Relaxed point defects in TeCd4Be3Si3O12 (P-43n)

Each is one defect in a periodic cell, named by the atoms that it adds and removes. Nearby atoms may have rearranged, and its site needn't be the most stable one. Unless it was free, the lattice is the bulk crystal's, which may come from another functional.

Cd in place of one O atom (Be12Cd17O47Si12Te4, charge -2), loosely relaxed in r2SCAN:
92
Lattice="8.5903 8.5903 0 8.5903 0 -8.5903 0 8.5903 -8.5903" pbc="T T T"
Cd 15.829 15.867 -15.545
Cd 9.148 9.39 -14.775
O 7.346 7.373 -13.299
Si 10.717 8.613 -12.866
Te 12.889 12.886 -12.862
Be 8.608 6.445 -12.82
Si 6.42 8.609 -12.788
Be 8.371 10.929 -12.672
O 9.914 7.257 -12.316
O 7.276 9.901 -12.242
O 8.031 5.596 -11.56
O 5.592 8.047 -11.513
O 11.514 9.118 -11.505
O 9.161 11.553 -11.503
Cd 5.869 5.873 -11.249
Cd 11.354 11.281 -11.246
Si 8.607 4.327 -10.722
Be 4.309 8.593 -10.69
Be 12.885 8.612 -10.744
Si 8.64 12.901 -10.708
Cd 10.297 7.008 -10.152
Cd 15.72 10.217 -10.108
Cd 10.211 15.789 -10.091
Cd 6.979 10.227 -9.98
O 9.889 4.828 -9.854
O 13.423 9.913 -9.902
O 9.922 13.467 -9.885
O 7.37 3.783 -9.796
O 3.782 7.323 -9.795
O 12.458 7.363 -9.779
O 4.787 9.889 -9.832
O 7.404 12.409 -9.768
O 5.525 5.506 -9.088
O 11.652 11.658 -9.075
Te 8.643 8.556 -8.553
Si 12.906 10.729 -8.596
Be 10.737 12.928 -8.574
Be 6.446 4.282 -8.544
Be 10.762 4.366 -8.511
Si 4.295 6.425 -8.531
Si 12.896 6.435 -8.503
Si 4.348 10.761 -8.5
Be 6.45 12.891 -8.506
O 5.582 3 -8.036
O 3.031 5.565 -7.973
O 11.501 5.736 -7.996
O 5.746 11.477 -8.013
O 9.812 3.769 -7.368
O 9.807 12.377 -7.355
O 4.86 7.311 -7.299
O 13.497 7.299 -7.256
O 3.764 9.832 -7.329
O 12.379 9.818 -7.35
O 7.3 13.495 -7.26
O 7.278 4.787 -7.248
Cd 10.202 10.217 -6.955
Cd 7.025 7.002 -6.936
Si 8.614 4.282 -6.443
Be 4.295 8.618 -6.439
Be 12.91 8.558 -6.427
Si 8.569 12.921 -6.432
Cd 5.851 2.73 -5.86
Cd 2.74 5.892 -5.753
Cd 11.283 5.883 -5.827
Cd 5.904 11.294 -5.827
O 5.646 9.126 -5.657
O 9.117 5.586 -5.608
O 11.601 8.061 -5.607
O 8.077 11.62 -5.581
O 0.537 5.548 -5.502
O 5.513 0.547 -5.443
O 8.085 3.074 -5.437
O 3.172 8.02 -5.417
O 7.357 7.353 -4.775
O 9.822 9.808 -4.794
Be 8.602 6.407 -4.294
Si 10.745 8.549 -4.311
Si 6.416 8.61 -4.317
Be 8.563 10.745 -4.3
Te 4.233 4.187 -4.149
O 9.897 7.264 -3.783
O 7.269 9.895 -3.776
O 8.065 5.353 -3.205
O 5.365 8.078 -3.215
O 3.123 0.448 -3.107
O 0.482 3.121 -3.108
Cd 5.87 5.893 -2.635
Cd 2.573 2.538 -2.451
Te 7.567 7.578 -1.033
O 5.355 5.333 -0.453
O 3.272 3.282 -0.397
Cd 1.31 1.375 -0.12

Cd in place of one O atom (Be12Cd17O47Si12Te4, charge +3, atomic moments summing to 0.5 μB), loosely relaxed in r2SCAN:
92
Lattice="8.5903 8.5903 0 8.5903 0 -8.5903 0 8.5903 -8.5903" pbc="T T T"
Cd 15.627 15.459 -15.63
Cd 10.389 10.183 -15.273
O 7.344 7.388 -13.471
Be 8.567 6.449 -12.886
Si 10.86 8.535 -12.859
Si 6.455 8.609 -12.874
Te 12.94 12.879 -12.92
Be 8.24 10.99 -12.738
O 9.821 7.414 -12.364
O 7.35 9.84 -12.288
O 5.532 8.05 -11.678
O 9.135 11.667 -11.688
O 8.073 5.567 -11.589
O 11.663 9.194 -11.63
Cd 5.887 5.88 -11.274
Cd 11.339 11.385 -11.3
Si 8.57 4.275 -10.709
Be 4.32 8.586 -10.732
Be 12.944 8.587 -10.707
Si 8.616 12.877 -10.704
Cd 15.687 10.119 -10.292
Cd 10.343 15.442 -10.321
Cd 10.216 6.901 -10.186
Cd 7.007 10.13 -10.051
O 12.378 7.321 -9.863
O 4.839 9.841 -9.861
O 7.343 12.318 -9.876
O 7.319 3.696 -9.817
O 9.826 4.767 -9.791
O 3.825 7.311 -9.834
O 13.513 9.795 -9.764
O 9.891 13.351 -9.817
O 5.566 5.481 -9.108
O 11.709 11.633 -9.134
Be 6.484 4.285 -8.561
Si 4.345 6.412 -8.574
Si 12.904 6.444 -8.586
Te 8.627 8.5 -8.627
Si 4.337 10.718 -8.583
Si 12.909 10.711 -8.581
Be 6.469 12.843 -8.595
Be 10.789 12.857 -8.557
Be 10.764 4.265 -8.546
Te 0.192 8.567 -8.54
O 3.067 5.54 -8.061
O 5.613 11.583 -8.064
O 11.639 5.57 -8.042
O 5.576 2.978 -7.899
O 13.472 7.388 -7.368
O 7.415 13.354 -7.379
O 9.899 3.687 -7.267
O 7.404 4.785 -7.336
O 4.884 7.282 -7.315
O 3.839 9.797 -7.334
O 12.339 9.9 -7.258
O 9.949 12.339 -7.27
Cd 7.122 1.568 -7.055
Cd 7.046 6.954 -6.983
Cd 10.061 10.132 -7.029
Be 12.884 8.545 -6.453
Be 4.403 8.558 -6.47
Si 8.633 4.266 -6.423
Si 8.639 12.852 -6.433
Cd 2.649 5.885 -5.951
Cd 11.31 5.863 -5.865
Cd 5.94 11.256 -5.896
Cd 4.71 2.757 -5.68
O 5.606 0.656 -5.577
O 8.075 2.94 -5.583
O 3.103 8.046 -5.555
O 5.617 9.091 -5.571
O 8.104 11.582 -5.574
O 9.15 5.468 -5.477
O 0.502 5.554 -5.543
O 11.706 8.034 -5.521
O 7.328 7.245 -4.811
O 9.945 9.881 -4.84
Be 8.612 6.423 -4.281
Si 6.487 8.547 -4.316
Si 10.78 8.594 -4.301
Be 8.641 10.722 -4.314
Te 4.037 4.574 -3.932
O 9.858 7.349 -3.794
O 7.427 9.772 -3.81
O 3.047 0.509 -3.012
O 0.49 3.017 -3.022
O 8.134 5.588 -2.961
O 5.588 8.088 -3.032
Cd 2.61 2.62 -2.571
Cd 6.008 5.952 -2.621
O 3.074 3.027 -0.467
O 5.588 5.548 -0.486

Cd in place of one O atom (Be12Cd17O47Si12Te4, charge +1, atomic moments summing to 0.6 μB), loosely relaxed in r2SCAN:
92
Lattice="8.5903 8.5903 0 8.5903 0 -8.5903 0 8.5903 -8.5903" pbc="T T T"
Cd 10.135 10.185 -16.439
Cd 15.61 15.577 -15.53
Cd 8.994 9.28 -14.229
O 7.492 7.522 -13.362
Te 12.845 12.869 -12.895
Be 8.677 6.409 -12.827
Si 10.865 8.422 -12.839
Si 6.41 8.643 -12.815
Be 8.145 11.143 -12.641
O 10.044 7.107 -12.278
O 7.225 9.958 -12.245
O 8.044 5.538 -11.643
O 5.56 8.014 -11.604
O 11.606 9.124 -11.573
O 9.1 11.672 -11.583
Cd 5.871 5.827 -11.298
Cd 11.292 11.28 -11.27
Si 8.616 4.307 -10.735
Be 4.31 8.585 -10.719
Be 12.909 8.608 -10.717
Si 8.601 12.934 -10.656
Cd 15.538 10.265 -10.253
Cd 10.308 15.532 -10.277
Cd 10.244 7.007 -10.088
Cd 7.021 10.173 -9.973
O 9.875 4.84 -9.851
O 4.843 9.87 -9.869
O 13.405 9.879 -9.863
O 7.371 3.78 -9.826
O 3.798 7.343 -9.817
O 12.414 7.355 -9.807
O 7.363 12.359 -9.78
O 9.891 13.418 -9.815
O 5.571 5.541 -9.146
O 11.609 11.615 -9.102
Be 6.455 4.309 -8.59
Be 10.729 4.34 -8.571
Si 4.338 6.435 -8.575
Si 12.915 6.444 -8.555
Si 4.316 10.703 -8.571
Si 12.887 10.745 -8.595
Be 6.436 12.888 -8.555
Be 10.768 12.896 -8.558
Te 8.668 8.579 -8.525
O 5.558 3.049 -8.088
O 3.089 5.541 -8.033
O 11.635 5.568 -8.041
O 5.556 11.606 -8.039
O 9.796 3.785 -7.352
O 3.75 9.765 -7.375
O 7.296 4.826 -7.302
O 4.903 7.324 -7.345
O 13.451 7.319 -7.287
O 12.398 9.863 -7.315
O 9.865 12.385 -7.304
O 7.311 13.415 -7.292
Cd 7.038 7.007 -6.963
Cd 10.224 10.224 -6.973
Si 8.57 4.312 -6.436
Be 4.349 8.561 -6.446
Be 12.909 8.592 -6.429
Si 8.596 12.909 -6.427
Cd 5.745 2.75 -5.936
Cd 2.742 5.799 -5.861
Cd 11.276 5.912 -5.866
Cd 5.92 11.315 -5.853
O 0.519 5.612 -5.577
O 11.656 8.077 -5.556
O 5.624 9.146 -5.614
O 5.568 0.554 -5.515
O 7.972 3.115 -5.462
O 9.113 5.555 -5.544
O 8.088 11.658 -5.527
O 3.268 7.913 -5.427
O 7.339 7.333 -4.795
O 9.885 9.872 -4.813
Be 8.595 6.45 -4.283
Si 6.457 8.616 -4.317
Si 10.76 8.599 -4.301
Be 8.617 10.753 -4.288
Te 4.352 4.306 -4.213
O 9.881 7.321 -3.815
O 7.345 9.877 -3.796
O 5.53 8.114 -3.076
O 3.049 0.514 -3.022
O 0.558 3.039 -3.017
O 8.074 5.553 -3.01
Cd 2.73 2.697 -2.724
Cd 5.927 5.987 -2.652
O 3.005 2.988 -0.494
O 5.548 5.527 -0.511
Te 8.327 8.298 -0.409

Cd in place of one O atom (Be12Cd17O47Si12Te4, charge -1, atomic moments summing to 0.5 μB), loosely relaxed in r2SCAN:
92
Lattice="8.5903 8.5903 0 8.5903 0 -8.5903 0 8.5903 -8.5903" pbc="T T T"
Cd 15.61 15.601 -15.445
Cd 10.051 10.024 -14.873
O 7.373 7.424 -13.353
Si 10.823 8.584 -12.925
Te 12.884 12.89 -12.864
Be 8.612 6.48 -12.847
Si 6.423 8.633 -12.811
Be 8.268 10.996 -12.71
O 9.887 7.342 -12.376
O 7.269 9.918 -12.256
O 8.063 5.654 -11.553
O 11.555 9.127 -11.555
O 9.136 11.597 -11.583
O 5.604 8.054 -11.535
Cd 5.875 5.871 -11.264
Cd 11.328 11.291 -11.256
Si 8.592 4.34 -10.735
Be 4.299 8.574 -10.701
Be 12.88 8.6 -10.734
Si 8.616 12.888 -10.7
Cd 10.255 6.976 -10.201
Cd 15.615 10.218 -10.134
Cd 10.195 15.656 -10.115
Cd 6.935 10.181 -9.984
O 7.33 3.785 -9.851
O 13.397 9.882 -9.869
O 9.899 13.419 -9.859
O 9.846 4.802 -9.807
O 3.758 7.298 -9.828
O 12.422 7.328 -9.812
O 4.75 9.83 -9.781
O 7.37 12.369 -9.794
O 5.507 5.491 -9.12
O 11.651 11.658 -9.089
Be 6.441 4.29 -8.575
Si 4.299 6.424 -8.558
Te 8.66 8.566 -8.586
Si 12.893 10.735 -8.582
Be 10.747 12.908 -8.562
Be 10.738 4.327 -8.481
Si 12.846 6.415 -8.521
Si 4.311 10.726 -8.471
Be 6.423 12.836 -8.523
O 5.585 3.002 -8.042
O 3.033 5.571 -7.984
O 11.474 5.7 -8.003
O 5.714 11.454 -8.022
O 4.902 7.333 -7.362
O 7.308 4.829 -7.317
O 13.412 7.294 -7.269
O 12.366 9.847 -7.321
O 9.843 12.367 -7.321
O 7.291 13.398 -7.268
O 9.85 3.771 -7.237
O 3.783 9.842 -7.227
Cd 7.056 7.032 -6.937
Cd 10.177 10.185 -6.945
Si 8.573 4.32 -6.425
Be 4.367 8.567 -6.431
Be 12.873 8.568 -6.426
Si 8.577 12.877 -6.425
Cd 5.759 2.743 -5.862
Cd 2.723 5.804 -5.779
Cd 11.256 5.879 -5.825
Cd 5.896 11.286 -5.832
O 9.081 5.6 -5.562
O 11.581 8.06 -5.599
O 5.677 9.111 -5.632
O 8.078 11.579 -5.582
O 5.524 0.539 -5.483
O 7.992 3.106 -5.466
O 0.497 5.549 -5.522
O 3.28 7.906 -5.404
O 7.366 7.352 -4.757
O 9.822 9.81 -4.778
Be 8.593 6.426 -4.262
Si 6.444 8.608 -4.291
Si 10.745 8.557 -4.293
Be 8.576 10.746 -4.286
Te 4.278 4.228 -4.103
O 9.893 7.277 -3.749
O 7.294 9.889 -3.741
O 3.14 0.464 -3.112
O 0.491 3.169 -3.144
O 8.054 5.426 -3.12
O 5.429 8.086 -3.146
Cd 5.912 5.952 -2.559
Cd 2.587 2.57 -2.472
Te 7.654 7.663 -0.766
O 3.228 3.234 -0.369
O 5.359 5.341 -0.432
Cd 1.141 1.257 -0.335

Cd in place of one Te atom (Be12Cd17O48Si12Te3, charge +2), relaxed in r2SCAN:
92
Lattice="8.5903 8.5903 0 8.5903 0 -8.5903 0 8.5903 -8.5903" pbc="T T T"
Cd 15.575 15.571 -15.481
Cd 10.547 10.549 -15.223
O 7.393 7.391 -13.404
O 9.818 9.819 -13.351
Be 8.608 6.441 -12.863
Si 6.445 8.611 -12.869
Si 10.751 8.561 -12.863
Be 8.554 10.758 -12.867
Te 12.865 12.857 -12.916
O 9.884 7.299 -12.328
O 7.298 9.892 -12.336
O 11.693 9.116 -11.658
O 9.109 11.713 -11.671
O 8.042 5.55 -11.624
O 5.557 8.041 -11.63
Cd 5.871 5.871 -11.308
Cd 11.268 11.28 -11.288
Si 8.611 4.312 -10.735
Be 4.318 8.608 -10.74
Be 12.901 8.568 -10.725
Si 8.56 12.914 -10.726
Cd 7.029 10.162 -10.158
Cd 15.564 10.296 -10.204
Cd 10.296 15.57 -10.208
Cd 10.162 7.023 -10.15
O 9.892 4.846 -9.882
O 12.339 7.324 -9.863
O 4.853 9.884 -9.882
O 7.316 12.339 -9.855
O 7.391 3.778 -9.787
O 3.778 7.392 -9.789
O 13.446 9.815 -9.83
O 9.811 13.454 -9.828
O 5.552 5.558 -9.138
O 11.633 11.625 -9.134
Be 6.44 4.319 -8.571
Be 10.757 4.314 -8.626
Si 4.313 6.446 -8.568
Si 12.914 6.454 -8.619
Te 8.612 8.612 -8.566
Si 12.888 10.733 -8.593
Si 4.317 10.751 -8.62
Be 6.454 12.9 -8.612
Be 10.737 12.885 -8.589
O 5.57 3.029 -8.087
O 11.712 5.51 -8.07
O 3.028 5.57 -8.083
O 5.523 11.692 -8.063
O 9.819 3.829 -7.362
O 13.454 7.351 -7.368
O 3.828 9.818 -7.361
O 7.349 13.447 -7.366
O 7.3 4.856 -7.296
O 4.847 7.3 -7.289
O 12.362 9.852 -7.328
O 9.852 12.362 -7.327
Cd 7.026 7.034 -7.023
Cd 10.202 10.202 -6.979
Si 8.56 4.318 -6.43
Be 4.314 8.555 -6.423
Be 12.886 8.59 -6.444
Si 8.587 12.888 -6.448
Cd 5.913 2.664 -5.929
Cd 2.66 5.915 -5.926
Cd 11.28 5.891 -5.911
Cd 5.89 11.27 -5.898
O 5.57 0.506 -5.564
O 8.076 3.009 -5.588
O 0.502 5.572 -5.564
O 3.003 8.076 -5.581
O 8.044 11.633 -5.554
O 9.116 5.523 -5.487
O 11.625 8.044 -5.548
O 5.51 9.111 -5.468
O 7.323 7.316 -4.845
O 9.854 9.854 -4.82
Te 4.145 4.142 -4.458
Be 8.566 6.455 -4.281
Si 6.454 8.559 -4.268
Si 10.732 8.588 -4.294
Be 8.592 10.737 -4.295
O 9.812 7.351 -3.736
O 7.353 9.81 -3.729
O 3.028 0.502 -3.02
O 0.505 3.025 -3.018
O 7.965 5.645 -2.938
Cd 5.673 5.673 -2.915
O 5.652 7.966 -2.945
Cd 2.662 2.659 -2.674
Cd 7.441 7.44 -1.149
O 5.643 5.65 -0.624
O 3.01 3.005 -0.514

Cd in place of one Te atom (Be12Cd17O48Si12Te3, charge +4), loosely relaxed in r2SCAN:
92
Lattice="8.5903 8.5903 0 8.5903 0 -8.5903 0 8.5903 -8.5903" pbc="T T T"
Cd 10.505 10.504 -15.261
Cd 15.046 15.044 -14.905
O 7.419 7.426 -13.307
O 9.861 9.867 -13.307
Si 10.776 8.583 -12.872
Be 8.571 10.782 -12.874
Be 8.661 6.465 -12.84
Si 6.464 8.67 -12.842
Te 12.97 12.967 -12.787
O 9.935 7.313 -12.33
O 7.313 9.953 -12.332
O 11.761 9.129 -11.692
O 9.118 11.787 -11.705
O 8.125 5.594 -11.589
O 5.59 8.123 -11.582
Cd 11.226 11.244 -11.298
Cd 6.03 6.028 -11.151
Cd 14.986 10.918 -10.783
Cd 10.904 14.996 -10.768
Si 8.666 4.333 -10.713
Be 12.88 8.558 -10.713
Be 4.336 8.658 -10.712
Si 8.535 12.913 -10.707
Cd 10.126 7.024 -10.158
Cd 7.021 10.126 -10.151
O 9.943 4.846 -9.857
O 12.319 7.314 -9.887
O 4.851 9.928 -9.859
O 7.29 12.319 -9.869
O 7.415 3.864 -9.769
O 3.867 7.41 -9.764
O 13.437 9.786 -9.808
O 9.769 13.46 -9.789
O 11.631 11.628 -9.156
O 5.597 5.59 -9.054
Be 10.783 4.306 -8.607
Si 12.914 6.474 -8.645
Te 8.619 8.625 -8.563
Si 12.881 10.741 -8.577
Si 4.308 10.777 -8.596
Be 6.47 12.88 -8.622
Be 10.747 12.883 -8.557
Be 6.467 4.335 -8.521
Si 4.336 6.464 -8.513
O 5.561 3.05 -8.111
O 11.789 5.475 -8.061
O 3.053 5.562 -8.094
O 5.489 11.763 -8.051
O 13.46 7.392 -7.411
O 7.374 13.434 -7.396
O 9.878 3.871 -7.311
O 7.325 4.851 -7.255
O 3.87 9.87 -7.307
O 12.358 9.864 -7.317
O 9.864 12.358 -7.311
O 4.847 7.322 -7.236
Cd 7.026 7.023 -7.055
Cd 10.199 10.198 -6.978
Si 8.588 4.308 -6.405
Be 4.306 8.576 -6.401
Be 12.882 8.62 -6.431
Si 8.602 12.88 -6.436
Cd 5.958 2.642 -5.965
Cd 11.251 5.876 -5.951
Cd 2.625 5.959 -5.946
Cd 5.878 11.232 -5.934
O 8.107 2.972 -5.618
O 2.973 8.108 -5.62
O 5.563 0.493 -5.537
O 0.473 5.567 -5.544
O 11.628 8.02 -5.548
O 8.022 11.633 -5.547
O 9.132 5.489 -5.419
O 5.474 9.122 -5.396
O 7.32 7.301 -4.865
O 9.861 9.858 -4.819
Te 4.028 4.027 -4.562
Be 8.559 6.469 -4.302
Si 6.471 8.537 -4.27
Si 10.742 8.6 -4.298
Be 8.618 10.745 -4.293
O 9.788 7.369 -3.74
O 7.384 9.773 -3.716
O 3.053 0.478 -3.03
O 0.496 3.051 -3.025
Cd 5.522 5.509 -3.047
O 7.925 5.681 -2.892
O 5.696 7.924 -2.913
Cd 2.644 2.624 -2.636
Cd 7.186 7.198 -1.422
O 5.686 5.706 -0.665
O 2.975 2.977 -0.489

Cd in place of one Te atom (Be12Cd17O48Si12Te3, charge -2, atomic moments summing to 1 μB), loosely relaxed in r2SCAN:
92
Lattice="8.5903 8.5903 0 8.5903 0 -8.5903 0 8.5903 -8.5903" pbc="T T T"
Cd 10.082 10.15 -15.688
Cd 15.707 15.61 -15.689
O 7.31 7.306 -13.44
O 9.874 9.87 -13.441
Be 8.579 6.451 -12.91
Si 6.447 8.569 -12.901
Si 10.737 8.606 -12.904
Be 8.605 10.724 -12.909
Te 12.88 12.878 -12.889
O 9.835 7.351 -12.381
O 7.35 9.823 -12.377
O 8.078 5.602 -11.631
O 5.587 8.059 -11.613
O 11.597 9.116 -11.616
O 9.11 11.576 -11.631
Cd 5.901 5.88 -11.276
Cd 11.289 11.294 -11.278
Si 8.59 4.329 -10.751
Si 8.594 12.847 -10.75
Be 4.297 8.57 -10.743
Be 12.889 8.607 -10.745
Cd 10.198 7.016 -10.209
Cd 6.993 10.154 -10.203
Cd 15.666 10.192 -10.029
Cd 10.109 15.577 -10.016
O 7.302 3.863 -9.89
O 9.858 4.844 -9.856
O 3.798 7.296 -9.893
O 13.382 9.885 -9.899
O 7.329 12.328 -9.856
O 9.88 13.318 -9.888
O 12.366 7.344 -9.834
O 4.823 9.831 -9.835
O 5.584 5.588 -9.106
O 11.6 11.59 -9.107
Be 6.446 4.318 -8.602
Be 10.745 4.308 -8.59
Si 4.297 6.447 -8.608
Si 12.901 6.443 -8.582
Te 8.582 8.585 -8.581
Si 4.287 10.731 -8.583
Si 12.887 10.729 -8.61
Be 6.441 12.865 -8.591
Be 10.74 12.858 -8.602
O 5.514 3.082 -8.073
O 3.079 5.505 -8.075
O 11.629 5.566 -8.059
O 5.558 11.606 -8.059
O 9.871 3.81 -7.318
O 7.333 4.835 -7.327
O 4.812 7.345 -7.345
O 13.431 7.3 -7.309
O 12.377 9.828 -7.347
O 3.757 9.871 -7.312
O 9.854 12.343 -7.327
O 7.313 13.36 -7.319
Cd 6.982 7.008 -6.97
Cd 10.208 10.17 -6.965
Si 8.599 4.31 -6.443
Be 4.288 8.605 -6.448
Be 12.899 8.568 -6.447
Si 8.586 12.863 -6.444
Cd 5.911 2.682 -5.93
Cd 2.678 5.906 -5.932
Cd 11.293 5.884 -5.884
Cd 5.894 11.289 -5.883
O 9.117 5.581 -5.565
O 11.609 8.06 -5.576
O 5.577 9.112 -5.58
O 8.07 11.591 -5.568
O 5.515 0.539 -5.518
O 8.06 3.071 -5.534
O 0.531 5.513 -5.534
O 3.078 8.048 -5.522
O 7.361 7.361 -4.8
O 9.825 9.812 -4.798
Te 4.299 4.296 -4.322
Be 8.619 6.445 -4.272
Si 6.444 8.615 -4.284
Si 10.741 8.559 -4.281
Be 8.566 10.729 -4.274
O 9.901 7.279 -3.753
O 7.282 9.898 -3.762
O 3.091 0.542 -3.083
O 0.538 3.093 -3.075
O 8.054 5.493 -3.072
O 5.504 8.042 -3.085
Cd 2.687 2.688 -2.704
Cd 5.903 5.896 -2.705
O 3.066 3.067 -0.549
O 5.53 5.515 -0.549
Cd 8.589 8.581 -0.072

Cd in place of one Te atom (Be12Cd17O48Si12Te3, charge -4), loosely relaxed in r2SCAN:
92
Lattice="8.5903 8.5903 0 8.5903 0 -8.5903 0 8.5903 -8.5903" pbc="T T T"
Cd 10.037 10.039 -15.73
Cd 15.674 15.693 -15.667
O 7.258 7.262 -13.379
O 9.861 9.861 -13.421
Be 8.554 6.422 -12.913
Si 6.414 8.555 -12.902
Si 10.713 8.576 -12.925
Be 8.573 10.712 -12.93
Te 12.842 12.845 -12.922
O 9.803 7.332 -12.379
O 7.324 9.803 -12.375
O 9.071 11.583 -11.656
O 8.046 5.555 -11.638
O 5.542 8.048 -11.623
O 11.592 9.08 -11.646
Cd 5.863 5.863 -11.315
Cd 11.249 11.257 -11.287
Si 8.554 4.277 -10.767
Be 4.266 8.555 -10.76
Be 12.884 8.575 -10.771
Si 8.583 12.872 -10.774
Cd 10.207 6.964 -10.218
Cd 6.963 10.204 -10.211
Cd 15.708 10.099 -10.094
Cd 10.101 15.687 -10.083
O 7.26 3.796 -9.923
O 9.801 4.801 -9.856
O 3.796 7.256 -9.926
O 13.353 9.895 -9.938
O 9.905 13.333 -9.946
O 12.331 7.378 -9.794
O 4.799 9.799 -9.847
O 7.385 12.33 -9.804
O 5.554 5.54 -9.132
O 11.58 11.583 -9.11
Be 10.71 4.248 -8.607
Be 6.424 4.265 -8.625
Si 4.275 6.415 -8.629
Si 12.869 6.404 -8.597
Te 8.561 8.581 -8.631
Si 4.254 10.711 -8.606
Si 12.874 10.713 -8.632
Be 6.408 12.879 -8.605
Be 10.712 12.873 -8.638
O 5.493 3.055 -8.064
O 3.06 5.491 -8.069
O 11.575 5.526 -8.109
O 5.539 11.581 -8.104
O 7.337 4.801 -7.381
O 4.8 7.331 -7.384
O 12.353 9.801 -7.378
O 9.802 12.351 -7.378
O 9.863 3.755 -7.319
O 13.324 7.229 -7.272
O 3.754 9.865 -7.318
O 7.24 13.341 -7.284
Cd 6.962 6.963 -6.983
Cd 10.184 10.183 -7.006
Si 8.578 4.255 -6.468
Be 12.87 8.542 -6.468
Be 4.247 8.576 -6.47
Si 8.548 12.87 -6.467
Cd 5.785 2.719 -5.864
Cd 2.721 5.786 -5.871
Cd 11.264 5.888 -5.928
Cd 5.889 11.252 -5.923
O 8.004 3.038 -5.556
O 9.085 5.534 -5.592
O 3.032 8.004 -5.554
O 11.58 8.068 -5.605
O 5.521 9.074 -5.598
O 8.068 11.575 -5.599
O 5.484 0.522 -5.522
O 0.524 5.485 -5.53
O 7.376 7.383 -4.858
O 9.805 9.807 -4.836
Be 8.575 6.41 -4.303
Si 6.407 8.581 -4.312
Si 10.713 8.553 -4.312
Be 8.544 10.712 -4.313
Te 4.434 4.436 -4.147
O 7.238 9.9 -3.852
O 9.892 7.249 -3.838
O 3.058 0.53 -3.105
O 0.523 3.063 -3.103
O 8.029 5.502 -3.088
O 5.507 8.026 -3.089
Cd 2.723 2.729 -2.809
Cd 7.028 7.026 -1.556
O 3.04 3.036 -0.59
O 5.494 5.496 -0.56
Cd 8.573 8.573 -0.002

Cd in place of one Te atom (Be12Cd17O48Si12Te3, charge +3, atomic moments summing to 0.5 μB), loosely relaxed in r2SCAN:
92
Lattice="8.5903 8.5903 0 8.5903 0 -8.5903 0 8.5903 -8.5903" pbc="T T T"
Cd 15.381 15.376 -15.27
Cd 10.555 10.556 -15.215
O 7.418 7.418 -13.353
O 9.833 9.837 -13.333
Si 10.762 8.57 -12.865
Be 8.561 10.769 -12.868
Te 12.894 12.896 -12.875
Be 8.633 6.453 -12.847
Si 6.454 8.639 -12.85
O 9.912 7.301 -12.328
O 7.297 9.926 -12.332
O 11.723 9.124 -11.672
O 9.115 11.746 -11.685
O 8.073 5.574 -11.607
O 5.573 8.073 -11.607
Cd 5.919 5.919 -11.261
Cd 11.26 11.274 -11.3
Si 8.64 4.332 -10.726
Be 4.334 8.634 -10.728
Be 12.887 8.554 -10.724
Si 8.539 12.907 -10.719
Cd 15.362 10.515 -10.404
Cd 10.511 15.371 -10.405
Cd 10.141 7.028 -10.154
Cd 7.025 10.14 -10.153
O 9.927 4.85 -9.882
O 12.324 7.304 -9.891
O 4.852 9.912 -9.879
O 7.289 12.324 -9.874
O 7.418 3.83 -9.762
O 3.83 7.417 -9.763
O 13.429 9.783 -9.803
O 9.773 13.445 -9.793
O 5.575 5.574 -9.107
O 11.629 11.625 -9.145
Be 10.769 4.313 -8.619
Si 12.907 6.461 -8.64
Te 8.619 8.619 -8.562
Si 12.878 10.738 -8.58
Si 4.315 10.762 -8.61
Be 6.456 12.886 -8.625
Be 10.744 12.878 -8.571
Be 6.453 4.335 -8.546
Si 4.332 6.454 -8.54
O 5.573 3.032 -8.109
O 11.745 5.495 -8.064
O 3.035 5.573 -8.099
O 5.508 11.722 -8.055
O 13.445 7.386 -7.406
O 7.377 13.431 -7.398
O 9.838 3.848 -7.347
O 7.302 4.855 -7.269
O 4.851 7.299 -7.254
O 3.847 9.833 -7.343
O 12.359 9.872 -7.307
O 9.873 12.359 -7.307
Cd 7.031 7.03 -7.043
Cd 10.196 10.196 -6.984
Si 8.571 4.316 -6.418
Be 4.313 8.562 -6.411
Be 12.878 8.608 -6.437
Si 8.6 12.879 -6.442
Cd 5.935 2.651 -5.947
Cd 2.643 5.934 -5.937
Cd 11.275 5.878 -5.919
Cd 5.88 11.26 -5.905
O 5.574 0.491 -5.556
O 8.087 2.997 -5.597
O 0.482 5.575 -5.561
O 11.625 8.035 -5.551
O 2.994 8.087 -5.593
O 8.036 11.631 -5.555
O 9.125 5.508 -5.457
O 5.495 9.116 -5.435
O 7.306 7.29 -4.859
O 9.873 9.873 -4.821
Te 4.063 4.066 -4.526
Be 8.554 6.456 -4.294
Si 6.461 8.539 -4.273
Si 10.738 8.6 -4.302
Be 8.609 10.744 -4.302
O 9.783 7.377 -3.75
O 7.387 9.774 -3.737
O 3.032 0.482 -3.018
O 0.491 3.034 -3.016
Cd 5.607 5.608 -2.98
O 7.947 5.669 -2.907
O 5.683 7.947 -2.921
Cd 2.653 2.644 -2.657
Cd 7.309 7.308 -1.28
O 5.668 5.681 -0.643
O 2.997 2.995 -0.504
